Relaxed structures: amorphous Si80Al12Ca8 oxide

A learned potential made each cell by melting and quenching, and DFT then relaxed it at 0 K.

A cell of the glass, with its volume free (Al4Ca3O65Si28), relaxed in r2SCAN+rVV10:
100
Lattice="11.4825 0 0 0 11.4825 0 0 0 11.4825" pbc="T T T"
O 2.36 8.148 0.121
O 4.853 2.364 0.165
O 1.441 5.584 0.271
O 2.935 11.439 0.373
Si 3.531 3.272 0.521
O 6.447 5.286 0.515
O 7.418 1.586 0.627
O 9.21 8.544 0.582
Si 1.713 0.988 0.848
Si 10.811 8.863 0.755
O 6.695 9.723 0.804
Si 1.571 7.026 0.978
O 0.024 7.465 1.22
Si 5.994 1.956 1.251
O 2.458 2.344 1.315
O 4.077 4.487 1.432
Ca 4.444 10.096 1.728
Si 5.688 4.689 1.773
Al 7.991 8.977 1.761
O 10.966 9.849 2.045
O 0.925 0.501 2.149
O 5.468 0.67 2.066
O 6.248 3.217 2.204
O 7.32 7.447 2.208
O 2.304 6.845 2.416
O 4.775 7.87 2.782
Si 11.3 11.131 2.956
O 5.823 5.526 3.161
O 8.248 9.834 3.182
O 9.888 0.411 3.266
Si 6.176 7.087 3.267
Si 3.303 7.472 3.478
Al 5.617 0.756 3.809
O 2.845 8.969 3.928
O 4.407 10.98 4.041
Si 8.643 11.123 4.009
O 7.311 0.518 4.256
O 0.485 10.772 4.38
O 5.409 2.205 4.658
O 3.513 6.528 4.736
O 6.468 7.518 4.805
Si 3.626 9.945 5.005
O 2.53 2.591 5.341
O 9.134 10.723 5.504
Al 4.213 2.83 5.696
O 4.772 9.224 5.878
Si 0.95 10.961 5.923
O 2.496 10.474 6.014
Ca 7.203 1.735 6.213
O 4.295 4.468 6.207
Si 3.73 5.935 6.248
Si 5.776 8.001 6.199
O 9.655 8.242 6.246
O 0.905 0.949 6.517
Si 1.551 2.437 6.59
Si 9.81 9.827 6.632
O 9.305 1.996 6.688
O 0.218 3.366 6.697
O 8.624 5.849 6.785
O 11.383 10.108 6.834
O 4.918 6.848 6.922
O 2.329 6.161 7.018
O 4.789 1.841 7.135
Si 9.715 6.983 7.247
O 6.9 8.516 7.237
O 7.055 3.683 7.385
O 11.185 6.421 7.404
Si 10.417 2.745 7.516
Si 8.284 4.692 7.846
O 2.448 2.671 7.967
O 8.908 10.015 8.003
Si 1.178 6.416 8.125
O 9.653 4.009 8.309
Si 3.944 2.269 8.446
Si 7.947 8.777 8.427
O 11.111 1.901 8.747
O 8.963 7.495 8.671
O 1.348 7.766 8.925
Si 6.467 3.632 8.968
O 4.884 3.504 9.087
O 1.171 5.145 9.123
O 7.371 5.037 9.253
O 3.815 1.07 9.522
O 7.253 2.379 9.619
O 2.562 10.18 9.581
O 7.089 8.893 9.82
Al 1.543 8.908 10.19
O 7.558 11.359 10.223
Si 11.1 2.048 10.339
Si 3.533 11.184 10.297
Si 8.017 1.383 10.647
Si 1.323 4.508 10.572
O 5.002 10.502 10.643
O 2.735 3.686 10.655
Si 6.594 10.171 10.744
O 9.592 1.626 10.783
O 0.026 3.549 10.831
O 0.016 9.419 10.906
O 0.718 1.093 11.061
Ca 7.802 6.628 11.13

A cell of the glass, with its volume free (Al4Ca3O65Si28), relaxed in r2SCAN+rVV10:
100
Lattice="11.2018 0 0 0 11.2018 0 0 0 11.2018" pbc="T T T"
O 10.427 0.342 0.072
O 0.62 6.395 0.22
O 2.058 0.553 0.266
O 4.208 6.647 0.488
Si 8.997 0.402 0.732
O 7.871 4.023 0.7
O 0.019 8.629 0.695
Si 2.75 1.854 0.926
Ca 3.387 10.022 0.996
O 4.043 1.158 1.606
O 8.777 1.742 1.628
Si 0.713 7.42 1.556
O 1.609 2.67 1.691
O 8.728 10.32 1.686
O 2.284 7.722 1.823
Si 3.554 6.701 1.935
Si 7.813 2.999 1.976
O 6.267 2.505 2.155
O 6.223 11.045 2.191
O 6.92 8.543 2.434
Si 5.388 1.204 2.511
O 3.24 5.287 2.581
Si 7.458 10.066 2.631
O 0.012 6.945 2.89
O 4.482 7.615 2.956
O 3.343 10.054 3.196
O 0.043 4.337 3.265
Al 1.07 2.923 3.367
O 8.247 3.591 3.413
Si 6.077 7.812 3.598
O 4.843 1.213 4.006
Si 0.224 5.734 3.995
O 6.695 6.497 4.145
O 0.187 1.672 4.169
O 2.537 3.358 4.216
Si 3.046 4.871 4.223
Si 3.868 8.964 4.155
O 7.852 10.242 4.176
O 1.739 5.83 4.625
O 5.43 8.905 4.651
Si 7.994 3.219 4.99
O 4.396 5.236 4.97
O 7.102 1.849 5.092
O 10.331 6.064 5.151
O 2.876 8.279 5.191
Si 5.561 1.466 5.415
Si 10.51 1.483 5.476
Al 6.026 5.603 5.518
Si 8.727 10.058 5.522
O 9.864 11.196 5.495
O 9.289 8.535 5.594
O 9.417 2.738 5.688
O 7.267 4.39 5.782
O 4.82 2.683 6.151
Si 10.194 7.32 6.173
O 5.454 0.109 6.276
O 0.468 7.954 6.339
Si 2.065 7.987 6.558
O 5.928 6.719 6.845
O 7.816 10.266 6.832
O 0.094 1.644 6.892
O 2.812 4.077 7.233
Si 3.739 2.755 7.336
O 2.554 6.643 7.289
O 2.891 1.408 7.447
Si 6.345 10.596 7.413
O 9.575 6.662 7.533
O 2.409 9.228 7.539
O 5.619 9.236 7.891
Al 1.313 1.166 8.016
Ca 10.367 3.469 8.091
Si 2.221 5.307 8.113
Si 6.003 7.664 8.111
O 0.721 4.986 8.537
O 6.541 0.514 8.576
O 4.624 2.973 8.667
O 7.504 7.729 8.74
Si 8.718 6.713 8.917
O 1.088 10.852 9.012
Si 1.92 9.394 9.073
O 5.076 7.06 9.3
O 0.737 8.254 9.303
O 0.792 2.109 9.437
O 8.186 5.246 9.39
O 7.937 2.685 9.503
O 3.003 5.434 9.591
Si 7.034 1.357 9.843
O 9.641 7.287 10.118
Si 4.754 3.113 10.24
Si 4.416 5.964 10.23
O 2.98 9.315 10.218
O 10.088 3.823 10.397
Si 8.516 3.979 10.399
Al 0.649 0.674 10.452
O 5.286 4.617 10.538
Si 11.122 7.667 10.536
O 5.762 1.932 10.692
O 7.851 0.35 10.785
Ca 1.011 4.147 10.752
O 3.319 2.914 11.01

A cell of the glass, with its volume free (Al4Ca3O65Si28), relaxed in r2SCAN+rVV10:
100
Lattice="11.1838 0 0 0 11.1838 0 0 0 11.1838" pbc="T T T"
O 0.25 3.458 0.181
Si 1.363 6.42 0.28
O 4.716 0.349 0.351
O 2.451 7.58 0.35
O 2.166 5.07 0.593
O 0.117 10.297 0.712
O 7.735 1.913 0.962
O 4.205 9.181 0.96
Si 1.564 3.658 1.119
O 2.575 2.482 1.312
O 0.123 6.649 1.296
Si 9.835 7.276 1.351
Si 3.632 7.745 1.475
O 4.723 6.63 1.691
Si 4.963 0.432 1.93
O 8.861 6.102 1.928
O 5.383 2.011 2.221
Si 6.94 2.457 2.234
O 9.915 8.664 2.188
Si 10.551 10.187 2.153
O 9.317 0.067 2.269
O 7.148 4.094 2.359
O 6.107 10.559 2.433
O 9.75 3.58 2.731
O 1.102 4.06 2.711
Si 8.608 4.74 2.764
O 3.674 0.227 2.95
O 2.764 7.93 2.861
O 7.578 1.743 3.52
Ca 3.002 2.563 3.454
Ca 5.484 5.756 3.469
O 0.239 10.58 3.524
Si 11.122 3.45 3.65
Si 8.579 0.492 3.665
Si 6.391 9.947 3.94
O 0.604 1.992 4.058
O 8.403 5.213 4.298
O 6.171 8.4 4.255
O 7.901 10.358 4.292
O 4.44 4.025 4.51
Si 2.918 7.959 4.457
Si 3.794 10.907 4.521
Si 0.008 0.565 4.701
O 9.63 0.978 4.765
O 3.106 9.523 4.857
O 5.371 10.833 4.868
O 10.768 4.28 5
O 4.141 7.033 4.985
O 10.26 6.89 5.132
O 1.543 7.555 5.169
O 3.07 0.934 5.32
Si 9.647 5.415 5.337
Al 5.566 7.733 5.809
Si 3.986 3.862 6.039
O 2.345 3.714 6.136
Si 0.241 7.527 6.078
O 0.382 0.21 6.214
O 6.878 6.696 6.3
O 4.56 2.469 6.739
O 9.08 5.298 6.829
O 10.891 8.859 6.803
Si 3.509 1.236 6.921
O 4.538 5.041 7.035
O 5.064 8.607 7.172
Si 7.798 6.078 7.435
O 0.474 6.543 7.36
O 4.128 11.047 7.413
Al 10.863 10.469 7.533
Al 1.666 3.207 7.72
O 2.297 1.615 7.879
Si 5.101 9.934 8.031
O 6.609 10.527 7.961
O 7.075 4.98 8.345
O 9.247 10.551 8.259
Si 3.912 5.401 8.48
O 3.198 6.838 8.529
O 8.396 7.21 8.532
O 0.182 3.264 8.619
O 2.476 4.523 8.647
Al 1.614 6.109 8.563
Ca 10.568 7.998 8.968
Si 7.824 10.597 9.003
O 0.447 10.011 9.138
O 4.645 9.704 9.574
O 4.864 5.041 9.72
O 7.584 0.792 9.848
Si 6.464 4.96 9.829
Si 10.936 2.652 10.042
O 0.695 6.47 9.984
O 7.621 9.22 9.976
O 9.322 2.708 10.123
Si 7.901 7.622 10.07
O 0.303 1.141 10.235
O 6.879 3.521 10.432
O 6.955 6.389 10.541
Si 0.84 10.837 10.5
Si 7.871 2.214 10.565
O 2.417 10.649 10.717
Si 3.951 10.219 10.926
O 9.273 7.571 11.002

A cell of the glass, with its volume free (Al4Ca3O65Si28), relaxed in r2SCAN+rVV10:
100
Lattice="11.4279 0 0 0 11.4279 0 0 0 11.4279" pbc="T T T"
Si 8.235 2.361 0.025
O 5.159 9.563 0.132
O 9.844 7.924 0.288
O 1.144 3.465 0.574
Si 9.893 6.337 0.634
O 10.076 10.638 0.606
Si 3.84 10.216 0.82
O 5.492 3.882 1.142
O 11.357 5.844 1.123
Si 1.824 8.034 1.244
Si 10.347 9.164 1.181
O 7.875 2.747 1.532
O 0.474 8.92 1.56
O 3.062 8.994 1.561
O 8.949 6.056 1.959
O 4.009 11.299 2.003
Si 1.238 2.924 2.079
Si 6.403 3.185 2.199
O 2.595 2.107 2.427
O 11.412 1.927 2.455
O 1.793 6.957 2.533
Si 0.666 5.773 2.558
O 9.534 9.045 2.602
O 5.977 1.699 2.812
O 7.932 11.193 2.889
Si 2.981 0.623 3.013
O 1.156 4.308 2.966
O 1.494 11.284 3.14
Si 9.372 5.933 3.534
Si 9.069 10.273 3.538
Si 0.191 0.752 3.561
O 6.762 4.036 3.579
O 10.979 6.359 3.644
Si 7.068 0.899 3.692
O 10.416 11.123 3.823
O 9.26 4.43 4.091
O 8.17 1.948 4.307
O 3.543 0.612 4.481
O 8.555 6.949 4.501
Ca 0.752 8.337 4.492
Si 7.964 3.548 4.557
O 6.365 0.107 4.903
O 0.443 1.528 4.94
O 8.531 9.58 4.94
Al 4.794 0.553 5.618
Si 8.685 8.074 5.645
O 1.73 7.493 6.068
O 7.78 3.755 6.166
O 10.202 8.1 6.255
Si 11.379 1.676 6.456
O 5.068 1.939 6.545
O 9.997 2.494 6.54
Ca 7.113 10.438 6.733
O 4.818 10.569 6.743
O 7.56 8.06 6.811
O 1.412 4.955 6.856
O 11.082 0.183 7.028
O 1.116 2.372 7.286
Si 8.71 3.062 7.313
Si 1.592 6.524 7.325
Si 1.721 3.755 7.878
Si 10.62 8.011 7.903
Al 4.345 2.281 8.043
O 7.966 1.827 8.094
O 3.291 3.611 8.121
O 0.147 6.766 8.088
O 11.41 9.372 8.241
Si 4.653 10.868 8.332
O 9.222 4.178 8.377
O 2.694 6.622 8.483
Si 11.414 10.952 8.469
Al 7.642 7.521 8.588
O 3.751 0.707 8.661
O 6.24 11.398 8.692
O 9.307 7.875 8.769
O 1.414 0 9.009
O 4.314 9.502 9.106
Si 6.786 1.448 9.186
O 5.664 2.61 9.203
O 7.361 5.868 9.191
O 1.038 3.93 9.373
O 6.671 8.565 9.529
O 10.284 11.423 9.547
Si 8.551 4.879 9.668
Al 2.955 6.541 10.172
Si 5.21 8.64 10.183
Si 2.064 0.612 10.371
O 4.601 7.153 10.443
O 2.668 2.126 10.458
Ca 5.419 4.601 10.54
Si 2.012 3.618 10.643
O 7.871 3.696 10.56
O 7.351 1.222 10.694
O 3.093 4.833 10.742
O 9.568 5.566 10.707
Si 10.562 0.455 11.089
O 2.974 10.928 11.093
O 1.868 7.398 11.23
O 0.705 0.697 11.328
O 9.757 1.825 11.392

A cell of the glass, with its volume free (Al4Ca2O64Si28), relaxed in r2SCAN+rVV10:
98
Lattice="11.1197 0 0 0 11.1197 0 0 0 11.1197" pbc="T T T"
O 1.823 5.51 0.016
O 8.047 7.288 0.116
O 5.417 2.863 0.17
Si 3.015 4.47 0.28
Si 5.874 4.464 0.314
Ca 9.402 5.474 0.266
O 1.936 8.236 0.441
Si 10.305 10.787 0.726
O 0.738 10.537 1.072
O 9.452 9.531 1.179
O 9.692 1.028 1.363
Al 8.765 8.019 1.584
Si 1.68 9.332 1.614
O 6.044 5.215 1.729
O 2.881 4.002 1.797
O 10.116 6.93 2.03
O 3.069 10.034 2.093
O 7.553 7.388 2.592
O 1.124 5.748 2.707
O 0.962 8.488 2.793
Si 9.246 1.219 2.928
Si 1.889 4.364 3.041
Si 6.657 6.133 2.959
O 8.618 2.704 3.112
Si 0.243 7.053 3.094
O 8.167 0.071 3.324
O 2.036 1.016 3.261
O 0.78 3.233 3.335
Si 3.151 11 3.427
O 4.572 0.611 3.716
O 7.556 5.026 3.71
O 10.575 1.029 3.812
O 5.535 6.826 3.915
Si 0.869 1.773 4.094
O 6.2 2.743 4.099
Si 7.648 3.495 4.179
O 2.891 4.496 4.276
O 2.891 7.149 4.444
O 6.713 9.208 4.357
O 2.702 10.002 4.615
O 11.06 7.064 4.697
Si 7.582 10.517 4.688
Si 5.463 1.472 4.785
Si 5.87 7.99 5.012
Si 3.079 5.725 5.299
Si 2.962 8.565 5.278
O 6.603 0.491 5.389
O 1.199 1.806 5.64
O 8.261 3.581 5.65
O 4.534 8.624 5.692
O 8.831 10.174 5.665
O 4.567 2.028 6.006
Si 0.719 7.062 6.147
O 4.356 5.536 6.181
O 6.767 7.353 6.207
O 1.716 5.769 6.274
O 1.734 8.359 6.347
O 9.418 1.48 6.466
Si 9.212 3.044 6.857
O 10.67 3.731 6.881
Si 9.267 11.08 6.944
Al 0.908 2.671 7.123
O 10.755 7.031 7.325
Si 3.788 2.079 7.393
O 2.603 3.181 7.44
O 10.709 10.601 7.6
Si 6.324 6.892 7.67
O 3.313 0.579 7.79
O 6.442 5.327 8.03
O 4.793 7.306 8.064
O 8.192 10.942 8.117
O 8.427 3.243 8.247
Ca 3.894 5.038 8.186
O 0.503 1.738 8.591
O 4.754 2.611 8.665
Si 10.13 7.125 8.802
O 7.187 7.715 8.76
Si 0.239 0.207 8.899
Al 7.814 4.693 8.89
O 9.194 5.816 9.124
O 9.587 8.568 9.124
O 3.945 9.549 9.192
Si 3.159 10.935 9.209
Si 4.257 8.01 9.411
Al 8.703 10.009 9.447
O 1.59 10.604 9.45
O 2.873 7.13 9.49
O 0.175 6.914 9.971
Si 4.306 2.295 10.226
O 10.196 10.997 10.162
Si 6.982 8.13 10.327
O 3.871 0.747 10.353
O 2.927 3.175 10.433
O 7.348 9.68 10.478
O 7.258 4.604 10.601
Si 1.66 7.017 10.559
O 5.372 7.832 10.592
O 4.448 5.143 10.877

A cell of the glass, with its volume free (Al4Ca3O63Si27), relaxed in r2SCAN+rVV10:
97
Lattice="11.309 0 0 0 11.309 0 0 0 11.309" pbc="T T T"
Ca 10.457 2.948 0.487
O 5.855 8.557 0.451
O 7.392 0.398 0.682
O 8.102 7.037 0.693
Si 7.409 8.46 0.77
Si 4.3 8.732 0.839
O 9.722 4.906 0.919
Si 8.258 5.459 1.049
O 0.62 10.904 1.151
O 3.81 10.151 1.4
O 1.007 2.46 1.49
Si 7.632 1.272 2.005
O 8.93 2.203 1.956
O 4.053 7.615 2.031
O 7.594 9.048 2.28
O 6.276 1.99 2.505
O 7.599 5.31 2.568
Si 0.152 10.633 2.658
O 10.048 9.893 2.753
Si 1.398 1.838 2.871
Al 3.096 10.513 2.929
O 2.663 0.87 3.116
O 8.046 0.206 3.232
O 1.329 9.653 3.233
Si 8.49 9.948 3.225
O 0.112 0.793 3.398
Si 3.872 7.862 3.625
Si 6.004 2.644 3.983
O 1.355 3.082 3.987
O 3.906 9.409 4.019
Ca 9.483 1.99 4.144
O 4.879 3.736 4.056
Si 7.877 4.929 4.101
O 2.449 7.156 4.052
O 7.515 3.341 4.364
Al 1.148 8.262 4.431
O 9.466 5.052 4.476
O 4.899 6.89 4.45
Ca 3.305 4.998 4.616
O 11.005 7.316 4.622
O 8.409 9.406 4.731
O 5.868 1.401 5.019
O 7.097 5.809 5.212
Si 10.484 5.996 5.359
Si 0.906 3.457 5.494
O 0.49 5.015 5.557
O 9.47 0.308 5.809
Si 5.82 6.619 5.76
O 1.47 9.23 5.837
O 11.06 2.47 5.982
Si 8.95 10.092 6.08
O 2.328 3.463 6.28
O 6.243 7.967 6.484
Si 5.57 1.045 6.572
O 10.277 9.352 6.619
O 4.855 5.693 6.741
O 9.794 6.273 6.804
O 5.112 10.849 6.766
Al 10.528 1.137 6.952
Si 0.498 9.652 6.985
O 4.354 2.01 7.077
O 7.844 9.93 7.209
O 0.644 0.029 7.356
O 6.916 1.542 7.38
Si 3.108 2.841 7.58
Si 6.955 8.687 7.78
Al 4.374 9.868 8.019
O 3.398 8.406 8.069
O 9.528 1.604 8.233
Si 4.744 5.237 8.34
Si 9.219 6.522 8.311
O 7.981 7.555 8.345
O 1.962 2.012 8.384
O 3.607 4.092 8.435
O 0.74 9.049 8.419
Si 7.958 1.538 8.612
O 3.134 10.973 8.618
Si 1.777 0.422 8.659
O 6.181 4.692 8.771
O 5.845 9.218 8.777
O 8.733 5.123 8.972
O 10.414 7.09 9.23
O 7.703 0.182 9.448
O 4.264 6.352 9.374
Si 3.228 7.598 9.438
O 7.742 2.785 9.631
Si 0.369 7.995 9.581
Si 7.47 4.379 9.688
O 1.682 7.067 9.697
O 0.872 0.207 9.961
O 3.492 8.436 10.791
O 0.009 9.034 10.791
Si 8.264 10.976 10.845
O 9.851 0.053 10.99
O 8.193 9.388 11.005
Si 0.009 10.64 11.003
O 7.259 4.754 11.238
